Relaxed surfaces of CrAlO3 (R-3)

Miller indices refer to the conventional cell with roughly a = 4.9 Å, c = 13.3 Å. A slab's termination, or an adsorbate's site, needn't be the most stable one. Unless it was free, the lattice is the bulk crystal's, which may come from another functional.

A (01-12) slab with N added as an adsorbate (8 Al, 8 Cr, 1 N and 24 O atoms, net moment 3 μB), relaxed in RPBE with the first 20 atoms held:
41
Lattice="4.9159 0 0 0 10.7311 0 0 0 20.1863" pbc="T T F"
O 4.194 2.595 5.924
O 4.194 7.96 5.924
O 3.326 5.348 6.028
O 3.326 10.714 6.028
Cr 2.631 3.582 6.425
Cr 2.631 8.947 6.425
Al 4.825 0.88 6.468
Al 4.825 6.245 6.468
O 1.5 1.942 6.935
O 0.985 4.771 6.931
O 1.5 7.308 6.935
O 0.985 10.137 6.931
Al 2.458 0.516 7.697
Cr 0.003 3.163 7.668
Al 2.458 5.882 7.697
Cr 0.003 8.528 7.668
O 4.11 1.326 8.176
O 3.188 4.039 8.232
O 4.11 6.691 8.176
O 3.188 9.405 8.232
O 1.71 5.799 9.384
O 1.714 0.482 9.452
O 0.787 3.209 9.534
O 0.822 8.542 9.507
Cr 4.903 1.376 10.012
Al 2.434 4.115 9.975
Cr 0.085 6.684 9.98
Al 2.481 9.317 10.009
O 3.922 10.469 10.736
O 3.392 2.61 10.754
O 3.943 5.148 10.812
O 3.491 7.891 10.815
Cr 2.282 0.944 11.242
Al 0.084 3.637 11.242
Al 0.083 9.015 11.197
O 1.589 9.872 11.648
O 1.607 4.549 11.698
O 0.891 7.216 11.667
O 0.718 1.922 11.761
Cr 2.424 6.258 11.793
N 2.899 6.449 13.237

A (01-12) slab (8 Al, 8 Cr and 24 O atoms), relaxed in RPBE with the first 20 atoms held:
40
Lattice="4.9159 0 0 0 10.7311 0 0 0 20.1863" pbc="T T F"
O 4.194 2.595 5.924
O 4.194 7.96 5.924
O 3.326 5.348 6.028
O 3.326 10.714 6.028
Cr 2.631 3.582 6.425
Cr 2.631 8.947 6.425
Al 4.825 0.88 6.468
Al 4.825 6.245 6.468
O 1.5 1.942 6.935
O 0.985 4.771 6.931
O 1.5 7.308 6.935
O 0.985 10.137 6.931
Al 2.458 0.516 7.697
Cr 0.003 3.163 7.668
Al 2.458 5.882 7.697
Cr 0.003 8.528 7.668
O 4.11 1.326 8.176
O 3.188 4.039 8.232
O 4.11 6.691 8.176
O 3.188 9.405 8.232
O 1.728 0.465 9.454
O 0.805 3.18 9.51
O 1.728 5.831 9.455
O 0.805 8.545 9.51
Cr 4.911 1.343 10.018
Al 2.458 3.99 9.99
Cr 4.911 6.708 10.018
Al 2.458 9.355 9.989
O 3.416 2.563 10.751
O 3.93 5.1 10.756
O 3.415 7.928 10.75
O 3.93 10.465 10.756
Al 0.09 3.625 11.218
Al 0.09 8.99 11.218
Cr 2.285 0.923 11.261
Cr 2.285 6.289 11.262
O 1.589 4.522 11.659
O 1.589 9.887 11.658
O 0.722 1.91 11.763
O 0.723 7.276 11.763
